Relaxed structures from a DFT study of F on O's site in amorphous InGaZnO4 (cooled at 3 K/ps)

They can include metastable forms and reference structures, such as a clean host or a free molecule. Learned potentials proposed many of the starting structures, and made any amorphous part.

A periodic cell (FGa24In24O95Zn24, charge +1), relaxed in r2SCAN:
168
Lattice="12.7568 0 0 0 12.7568 0 0 0 12.7568" pbc="T T T"
Zn 2.549 10.679 0.039
O 12.396 8.268 0.138
O 9.589 1.095 0.212
O 4.861 10.35 0.194
O 2.536 8.638 0.343
O 4.884 3.926 0.383
O 9.841 10.478 0.426
O 5.224 7.365 0.508
Ga 8.614 8.967 0.491
O 1.689 5.407 0.622
O 9.59 7.409 0.683
O 5.194 0.766 0.777
Zn 12.572 4.716 0.931
Ga 4.267 8.787 1.022
Zn 5.257 5.638 1.239
In 11.871 10.155 1.156
In 6.236 11.624 1.218
O 11.789 2.978 1.307
Ga 8.423 4.356 1.345
O 2.546 2.353 1.458
Zn 5.779 2.568 1.479
In 1.169 7.414 1.457
Zn 12.502 1 1.617
O 2.434 11.791 1.693
O 7.128 5.552 1.781
O 7.66 9.696 1.904
Zn 8.935 1.253 2.012
O 7.638 2.761 1.976
Zn 2.573 4.28 2.008
O 12.23 6.164 2.2
O 11.451 12.08 2.203
O 7.857 12.441 2.37
In 3.592 0.744 2.473
O 9.742 4.783 2.56
O 0.542 9.266 2.564
In 10.286 6.899 2.702
In 9.329 10.978 2.656
O 10.626 9.255 2.78
O 4.152 5.266 2.882
O 3.827 9.032 2.86
O 5.064 12.022 3.01
O 4.93 2.317 3.21
In 11.142 3.286 3.298
O 2.056 6.875 3.28
In 1.989 10.562 3.292
O 12.585 1.424 3.528
O 1.318 3.908 3.518
Ga 7.098 6.089 3.552
Ga 3.888 7.185 3.636
O 5.79 7.382 3.684
Zn 7.248 8.799 3.682
O 9.606 1.96 3.771
O 8.51 7.263 3.771
Zn 7.771 2.854 4
Ga 4.773 3.92 4.018
Ga 12.027 9.289 4.035
Zn 4.802 10.333 4.037
Zn 6.691 12.461 4.032
Ga 11.725 12.489 4.112
In 0.518 5.752 4.243
O 2.57 0.946 4.405
Ga 1.286 2.311 4.426
O 6.592 4.431 4.395
O 11.932 7.402 4.508
O 6.668 10.48 4.518
O 0.131 11.019 4.489
O 9.912 11.78 4.511
O 11.661 4.479 4.88
O 7.353 1.219 5.014
O 3.115 10.661 5.056
O 3.62 3.95 5.453
O 3.656 7.186 5.488
In 9.363 0.838 5.724
O 11.12 9.481 5.709
O 11.438 0.612 5.8
Zn 10.215 4.785 6.013
In 2.977 12.529 6.144
O 0.909 2.534 6.248
Ga 3.109 5.584 6.212
Ga 11.226 7.713 6.187
O 8.7 3.563 6.279
Zn 9.629 10.646 6.297
Zn 6.908 4.497 6.419
O 1.28 5.704 6.428
O 9.749 6.626 6.374
O 8.251 9.265 6.446
O 5.174 12.328 6.418
O 6.937 6.385 6.462
Zn 6.274 1.199 6.574
O 1.043 8.886 6.609
In 3.087 9.172 6.734
In 6.601 10.532 6.683
Zn 5.288 7.237 6.806
O 5.141 9.111 6.781
In 12.672 10.593 6.816
O 8.21 12.062 6.835
Ga 12.733 1.098 6.982
Ga 8.223 7.547 6.971
O 1.05 12.344 6.973
Zn 3.839 2.84 7.058
O 5.848 3.04 7.173
Zn 0.746 4.065 7.496
O 4.396 5.623 7.55
O 10.896 11.181 7.778
O 3.396 1.121 7.932
O 11.705 7.515 7.927
O 9.795 1.462 7.95
Ga 9.271 3.228 8.035
O 3.194 11.013 8.073
O 10.638 4.452 8.169
In 0.926 7.175 8.196
O 2.592 3.693 8.377
O 2.89 7.801 8.35
Zn 10.193 6.475 8.556
In 4.806 12.334 8.568
O 6.461 0.979 8.666
O 12.591 1.694 8.71
O 8.55 7.527 8.787
In 8.167 12.405 8.879
Ga 6.365 2.783 9.02
O 6.447 11.013 8.953
Ga 3.794 4.951 9.109
O 0.335 5.093 9.155
O 0.245 10.293 9.232
O 7.981 3.631 9.283
Ga 1.926 11.11 9.374
In 2.007 1.944 9.517
Ga 11.076 10.661 9.521
Ga 10.888 1.287 9.561
O 5 3.74 9.789
Ga 11.522 4.521 10.012
Zn 8.921 8.884 10.024
O 9.195 10.842 9.977
O 1.58 12.711 10.187
O 9.042 0.838 10.359
O 10.108 5.842 10.409
O 1.172 7.386 10.438
In 3.279 8.041 10.396
O 5.249 8.513 10.483
O 10.961 2.849 10.595
O 3.439 5.855 10.641
O 10.981 8.966 10.565
O 11.373 12.389 10.555
Zn 8.447 4.949 10.759
O 2.481 10.047 10.824
F 4.797 12.25 10.757
In 6.14 10.282 11.021
O 1.366 3.245 11.142
In 0.396 9.166 11.106
In 1.445 5.348 11.207
O 3.387 1.683 11.29
O 6.388 2.272 11.305
O 6.732 5.494 11.344
Ga 0.251 12.498 11.436
Ga 5.592 4.086 11.5
Zn 6.279 7.313 11.611
O 7.73 8.775 11.638
Zn 8.274 2.063 11.689
Ga 5.011 1.104 11.771
O 12.121 5.274 11.821
In 9.317 12.034 11.844
In 10.962 7.084 11.894
O 7.211 11.75 12.081
O 8.943 3.836 12.4
O 0.371 10.91 12.377
Ga 2.04 2.182 12.488
Zn 10.713 2.747 12.501
O 0.548 1.026 12.663

A periodic cell (FGa24In24O95Zn24, charge +1), relaxed in HSE06:
168
Lattice="12.7568 0 0 0 12.7568 0 0 0 12.7568" pbc="T T T"
O 12.408 8.27 0.134
Zn 2.523 10.67 0.066
O 9.579 1.086 0.198
O 4.887 10.347 0.215
O 4.905 3.929 0.364
O 2.532 8.655 0.386
O 9.854 10.485 0.414
O 5.209 7.365 0.514
Ga 8.63 8.978 0.486
O 1.676 5.417 0.624
O 9.609 7.423 0.663
O 5.191 0.769 0.767
Zn 12.557 4.731 0.931
Ga 4.269 8.792 1.033
Zn 5.251 5.636 1.238
In 11.874 10.146 1.152
In 6.233 11.648 1.21
O 11.778 2.984 1.311
Ga 8.416 4.341 1.334
O 2.556 2.351 1.45
Zn 5.768 2.57 1.479
In 1.169 7.419 1.466
Zn 12.493 1.003 1.619
O 2.444 11.791 1.726
O 7.128 5.538 1.766
O 7.698 9.69 1.914
Zn 8.92 1.249 2.003
O 7.633 2.758 1.979
Zn 2.559 4.282 2.012
O 12.221 6.181 2.203
O 11.446 12.069 2.203
O 7.866 12.422 2.36
In 3.592 0.751 2.487
O 9.746 4.781 2.523
O 0.543 9.273 2.565
In 9.347 10.976 2.643
In 10.274 6.891 2.673
O 10.633 9.253 2.767
O 4.151 5.266 2.881
O 3.836 9.028 2.871
O 5.077 12.041 3.002
O 4.921 2.329 3.21
In 11.122 3.287 3.291
O 2.054 6.864 3.278
In 1.975 10.565 3.305
O 12.578 1.42 3.53
O 1.315 3.911 3.528
Ga 7.098 6.08 3.528
Ga 3.887 7.187 3.64
O 8.515 7.242 3.749
O 5.794 7.368 3.673
Zn 7.242 8.787 3.664
O 9.608 1.956 3.766
Zn 7.768 2.841 4.004
Ga 4.772 3.928 4.019
Ga 12.023 9.284 4.028
Zn 4.789 10.359 4.028
Zn 6.717 12.437 4.029
Ga 11.719 12.484 4.108
In 0.509 5.752 4.234
O 2.573 0.962 4.413
Ga 1.272 2.311 4.426
O 6.595 4.434 4.39
O 11.956 7.41 4.519
O 6.654 10.465 4.526
O 0.122 11.014 4.479
O 9.905 11.774 4.502
O 11.642 4.493 4.848
O 7.371 1.202 5.023
O 3.104 10.678 5.056
O 3.633 3.965 5.458
O 3.662 7.188 5.487
In 9.368 0.815 5.722
O 11.125 9.481 5.702
O 11.431 0.598 5.798
Zn 10.219 4.801 6.019
In 2.973 12.54 6.146
O 0.881 2.538 6.24
Ga 3.107 5.593 6.208
Ga 11.234 7.719 6.184
O 8.702 3.583 6.284
Zn 9.628 10.631 6.307
Zn 6.913 4.506 6.414
O 1.283 5.707 6.429
O 9.754 6.645 6.374
O 5.17 12.319 6.426
O 6.927 6.394 6.513
O 8.237 9.265 6.464
Zn 6.283 1.184 6.579
O 1.054 8.916 6.628
In 3.087 9.196 6.744
In 6.594 10.524 6.681
Zn 5.271 7.241 6.835
O 5.129 9.121 6.81
In 12.674 10.601 6.803
O 8.211 12.057 6.851
O 1.045 12.347 6.942
Ga 12.727 1.096 6.976
Ga 8.227 7.547 6.987
Zn 3.843 2.846 7.063
O 5.853 3.033 7.168
Zn 0.76 4.07 7.498
O 4.363 5.627 7.567
O 10.912 11.154 7.776
O 3.396 1.112 7.926
O 9.813 1.475 7.94
O 11.729 7.505 7.912
Ga 9.275 3.231 8.028
O 3.186 11.023 8.089
O 10.635 4.458 8.17
In 0.935 7.176 8.196
O 2.882 7.818 8.343
O 2.59 3.669 8.39
Zn 10.212 6.484 8.557
In 4.805 12.329 8.561
O 6.457 0.973 8.663
O 12.6 1.674 8.709
O 8.576 7.535 8.791
In 8.147 12.387 8.888
Ga 6.366 2.779 9.006
O 6.437 11.015 8.968
Ga 3.785 4.93 9.118
O 0.335 5.095 9.162
O 7.984 3.613 9.278
O 0.246 10.305 9.261
Ga 1.929 11.103 9.398
In 2.003 1.933 9.524
Ga 11.086 10.665 9.525
Ga 10.89 1.287 9.552
O 5.013 3.742 9.787
Ga 11.524 4.521 10.011
Zn 8.929 8.887 10.039
O 9.206 10.845 9.976
O 1.578 12.707 10.195
O 9.041 0.821 10.341
O 10.122 5.845 10.413
O 1.177 7.393 10.436
In 3.279 8.037 10.371
O 5.234 8.523 10.506
O 10.965 2.847 10.587
O 3.413 5.859 10.624
O 10.989 8.963 10.569
O 11.374 12.394 10.554
Zn 8.455 4.949 10.747
O 2.478 10.029 10.835
F 4.806 12.267 10.754
In 6.137 10.277 11.037
O 1.375 3.248 11.144
In 0.401 9.164 11.107
In 1.439 5.35 11.211
O 3.374 1.676 11.289
O 6.383 2.267 11.302
O 6.738 5.502 11.324
Ga 0.246 12.495 11.436
Ga 5.622 4.084 11.491
Zn 6.273 7.317 11.625
O 7.729 8.783 11.646
Zn 8.274 2.054 11.661
Ga 4.998 1.117 11.767
O 12.123 5.283 11.819
In 9.314 12.032 11.835
In 10.977 7.09 11.885
O 7.22 11.731 12.087
O 8.93 3.823 12.39
O 0.367 10.908 12.38
Ga 2.034 2.178 12.487
Zn 10.702 2.741 12.497
O 0.548 1.019 12.665

A periodic cell (FGa24In24O95Zn24, charge -1), relaxed in r2SCAN:
168
Lattice="12.7568 0 0 0 12.7568 0 0 0 12.7568" pbc="T T T"
O 12.406 8.26 0.106
O 9.626 1.087 0.208
O 5.136 10.228 0.23
O 4.813 3.923 0.368
O 2.503 8.829 0.383
O 9.865 10.462 0.421
O 5.072 7.319 0.483
Ga 8.613 8.967 0.493
O 1.697 5.487 0.612
O 4.97 0.663 0.743
O 9.591 7.403 0.682
Zn 12.554 4.825 0.909
Ga 4.255 8.828 1.02
Zn 5.251 5.601 1.215
In 11.876 10.112 1.15
In 6.241 11.719 1.185
Zn 5.694 2.432 1.252
O 11.881 3.105 1.296
Ga 8.411 4.342 1.331
In 1.185 7.474 1.449
O 2.444 2.39 1.499
Zn 0.335 0.578 1.796
O 7.119 5.552 1.778
O 7.569 2.722 1.869
Zn 8.926 1.251 1.982
Zn 2.547 4.316 2.005
O 7.733 9.662 1.956
O 12.226 6.234 2.208
O 11.506 11.989 2.244
O 1.979 12.232 2.188
O 7.85 12.441 2.376
In 3.58 0.825 2.635
O 9.698 4.759 2.596
O 0.53 9.271 2.598
In 9.347 10.971 2.64
In 10.255 6.872 2.694
O 10.618 9.21 2.783
O 4.146 5.276 2.885
O 3.801 9.056 2.868
O 5.026 12.022 3.027
O 4.982 2.351 3.13
In 11.17 3.222 3.226
O 2.054 6.891 3.261
In 1.93 10.579 3.376
O 12.633 1.403 3.553
O 1.373 3.939 3.583
Ga 7.084 6.073 3.555
Ga 3.889 7.177 3.618
O 9.579 1.956 3.726
O 5.789 7.389 3.672
Zn 7.264 8.796 3.711
O 8.502 7.235 3.799
Zn 7.679 2.811 3.892
Ga 4.77 3.916 3.998
Zn 4.788 10.332 4.027
Zn 6.674 12.437 4.044
Ga 11.989 9.265 4.054
Ga 11.703 12.485 4.128
In 0.509 5.758 4.23
O 6.586 4.415 4.394
Ga 1.278 2.351 4.501
O 11.94 7.391 4.546
O 6.645 10.476 4.528
O 9.885 11.791 4.497
O 2.68 1.119 4.613
O 0.069 10.987 4.567
O 11.652 4.453 4.807
O 7.317 1.222 4.997
O 3.114 10.677 5.085
O 3.657 3.937 5.466
O 3.651 7.159 5.47
In 9.334 0.883 5.707
O 11.051 9.449 5.718
O 11.408 0.616 5.803
Zn 10.175 4.758 5.888
O 8.716 3.521 6.226
Ga 3.106 5.559 6.213
Ga 11.192 7.689 6.201
In 2.984 12.532 6.227
O 0.815 2.553 6.292
Zn 9.583 10.653 6.265
O 1.274 5.686 6.419
O 6.927 6.346 6.433
O 9.731 6.579 6.358
O 8.214 9.241 6.389
Zn 6.894 4.442 6.458
O 5.188 12.333 6.454
Zn 6.294 1.216 6.612
O 1.019 8.888 6.592
In 3.075 9.161 6.697
In 6.577 10.528 6.697
Zn 5.281 7.208 6.79
O 5.132 9.082 6.776
In 12.617 10.582 6.806
O 8.203 12.068 6.808
Ga 8.204 7.525 6.928
Ga 12.691 1.086 7.014
O 1.019 12.333 7.007
Zn 3.892 2.831 7.099
O 5.864 3.014 7.253
Zn 0.712 4.058 7.529
O 4.4 5.599 7.549
O 10.841 11.198 7.755
O 9.785 1.475 7.936
O 11.673 7.499 7.936
O 3.41 1.11 7.998
Ga 9.279 3.25 7.995
O 3.2 11.02 8.025
O 10.676 4.435 8.15
In 0.902 7.15 8.157
O 2.882 7.746 8.252
O 2.572 3.675 8.368
Zn 10.157 6.412 8.53
In 4.844 12.35 8.617
O 6.519 0.954 8.663
O 12.567 1.679 8.739
O 8.55 7.53 8.736
O 6.485 10.983 8.928
In 8.197 12.396 8.864
O 7.969 3.772 9.146
Ga 3.804 4.908 9.107
Ga 6.428 2.716 9.23
O 0.319 5.104 9.15
O 0.177 10.272 9.153
Ga 1.86 11.103 9.258
Ga 11.049 10.666 9.496
Ga 10.868 1.299 9.57
In 2.04 1.937 9.57
O 4.924 3.667 9.812
Ga 11.508 4.524 10.021
Zn 8.915 8.85 10.009
O 9.187 10.815 9.967
O 1.517 12.672 10.121
O 9.083 0.833 10.344
In 3.306 8.029 10.263
O 10.07 5.826 10.396
O 1.171 7.388 10.375
O 5.265 8.515 10.462
O 10.976 2.849 10.621
O 3.426 5.884 10.589
O 10.962 8.946 10.551
O 2.399 9.941 10.633
O 11.368 12.359 10.555
F 4.76 12.047 10.714
Zn 8.408 4.887 10.784
In 0.364 9.146 11.044
In 6.216 10.263 11.022
O 1.34 3.311 11.135
O 6.616 2.47 11.188
In 1.446 5.4 11.187
O 3.229 1.568 11.396
O 6.695 5.482 11.37
Ga 0.246 12.507 11.439
Ga 5.598 4 11.51
Zn 6.217 7.289 11.631
O 7.75 8.716 11.637
Zn 8.341 2.072 11.748
O 12.128 5.336 11.788
In 9.367 12.032 11.831
In 10.922 7.088 11.868
O 7.312 11.697 12.101
Ga 3.704 0.008 12.246
O 0.344 10.891 12.343
O 9.059 3.878 12.432
Ga 1.909 2.266 12.528
Zn 10.84 2.68 12.544
Zn 2.502 10.738 12.542
O 0.426 1.06 12.672

A periodic cell (FGa24In24O95Zn24, charge -1), relaxed in HSE06:
168
Lattice="12.7568 0 0 0 12.7568 0 0 0 12.7568" pbc="T T T"
O 12.418 8.26 0.103
O 9.614 1.079 0.196
O 4.836 3.933 0.346
O 5.162 10.229 0.257
O 2.512 8.827 0.405
O 9.875 10.47 0.413
O 5.079 7.327 0.495
Ga 8.627 8.976 0.485
O 1.681 5.497 0.614
O 4.961 0.67 0.742
O 9.607 7.414 0.654
Zn 12.537 4.845 0.911
Ga 4.262 8.833 1.031
In 11.88 10.1 1.146
Zn 5.245 5.604 1.214
In 6.232 11.751 1.173
Zn 5.675 2.445 1.26
O 11.862 3.123 1.297
Ga 8.402 4.321 1.32
O 2.452 2.393 1.494
In 1.189 7.481 1.455
Zn 0.345 0.562 1.802
O 7.118 5.535 1.764
O 7.562 2.714 1.878
Zn 8.909 1.243 1.974
Zn 2.531 4.322 2.014
O 7.778 9.641 1.97
O 12.212 6.255 2.215
O 11.51 11.97 2.247
O 1.993 12.238 2.221
O 7.858 12.414 2.361
O 9.694 4.755 2.565
O 0.54 9.282 2.598
In 9.364 10.959 2.63
In 3.581 0.833 2.652
In 10.236 6.863 2.655
O 10.632 9.2 2.771
O 4.146 5.276 2.884
O 3.814 9.046 2.876
O 5.039 12.042 3.024
O 4.966 2.362 3.133
In 11.153 3.223 3.217
O 2.055 6.876 3.252
In 1.909 10.594 3.399
Ga 7.087 6.061 3.532
O 12.626 1.397 3.552
O 1.37 3.94 3.597
Ga 3.889 7.179 3.621
O 9.585 1.948 3.72
O 5.794 7.369 3.67
Zn 7.253 8.78 3.697
O 8.508 7.211 3.778
Zn 7.69 2.805 3.905
Ga 4.772 3.926 4.001
Ga 11.99 9.257 4.047
Zn 4.773 10.356 4.019
Zn 6.703 12.412 4.038
Ga 11.696 12.478 4.124
In 0.502 5.758 4.22
O 6.589 4.417 4.39
Ga 1.264 2.346 4.5
O 6.63 10.46 4.538
O 9.878 11.783 4.486
O 2.675 1.125 4.624
O 11.987 7.405 4.571
O 0.059 10.982 4.564
O 11.636 4.466 4.774
O 7.336 1.205 5.003
O 3.104 10.69 5.088
O 3.671 3.95 5.471
O 3.653 7.161 5.468
In 9.339 0.856 5.705
O 11.056 9.449 5.711
O 11.4 0.602 5.798
Zn 10.182 4.779 5.891
O 8.719 3.546 6.223
Ga 3.103 5.566 6.206
Ga 11.209 7.698 6.203
In 2.979 12.54 6.235
O 0.784 2.556 6.282
Zn 9.581 10.637 6.275
O 1.278 5.688 6.424
O 9.741 6.603 6.356
O 8.2 9.243 6.413
Zn 6.901 4.448 6.458
O 6.921 6.354 6.484
O 5.183 12.323 6.466
Zn 6.304 1.199 6.615
O 1.032 8.917 6.619
In 3.075 9.183 6.713
In 6.568 10.521 6.699
Zn 5.266 7.209 6.806
O 5.12 9.089 6.8
In 12.62 10.587 6.801
O 8.204 12.062 6.824
Ga 8.21 7.526 6.945
Ga 12.682 1.085 7.007
O 1.011 12.337 6.979
Zn 3.898 2.837 7.107
O 5.87 3.005 7.247
Zn 0.725 4.059 7.53
O 4.366 5.603 7.561
O 10.854 11.176 7.754
O 9.799 1.489 7.922
O 11.698 7.493 7.927
O 3.411 1.103 7.998
Ga 9.286 3.254 7.982
O 3.189 11.032 8.036
O 10.674 4.442 8.146
In 0.912 7.146 8.161
O 2.875 7.761 8.255
O 2.569 3.653 8.383
Zn 10.178 6.422 8.531
In 4.842 12.347 8.615
O 6.514 0.947 8.663
O 12.569 1.662 8.736
O 8.577 7.539 8.741
O 6.476 10.983 8.939
In 8.175 12.38 8.873
O 7.977 3.756 9.138
Ga 3.79 4.897 9.113
Ga 6.429 2.714 9.217
O 0.318 5.102 9.156
O 0.176 10.285 9.175
Ga 1.861 11.097 9.278
Ga 11.057 10.678 9.501
Ga 10.867 1.299 9.56
In 2.038 1.927 9.579
O 4.94 3.683 9.803
Ga 11.508 4.522 10.019
Zn 8.919 8.857 10.021
O 9.197 10.821 9.966
O 1.511 12.67 10.125
O 9.084 0.816 10.324
In 3.3 8.023 10.255
O 10.084 5.827 10.398
O 1.167 7.388 10.374
O 5.242 8.53 10.489
O 10.978 2.846 10.613
O 3.398 5.887 10.577
O 10.968 8.945 10.557
O 2.391 9.921 10.636
O 11.367 12.366 10.557
F 4.753 12.048 10.709
Zn 8.413 4.891 10.767
In 0.363 9.142 11.04
In 6.204 10.265 11.039
O 1.35 3.313 11.139
O 6.617 2.472 11.168
In 1.436 5.4 11.193
O 6.701 5.496 11.348
O 3.216 1.562 11.394
Ga 0.243 12.503 11.443
Ga 5.623 4.008 11.495
Zn 6.216 7.298 11.64
O 7.746 8.734 11.641
Zn 8.344 2.067 11.714
O 12.127 5.343 11.785
In 9.361 12.031 11.824
In 10.939 7.094 11.855
O 7.311 11.695 12.1
Ga 3.694 0.009 12.248
O 0.332 10.885 12.339
O 9.042 3.865 12.42
Ga 1.906 2.263 12.529
Zn 10.828 2.676 12.544
Zn 2.491 10.725 12.544
O 0.434 1.05 12.679
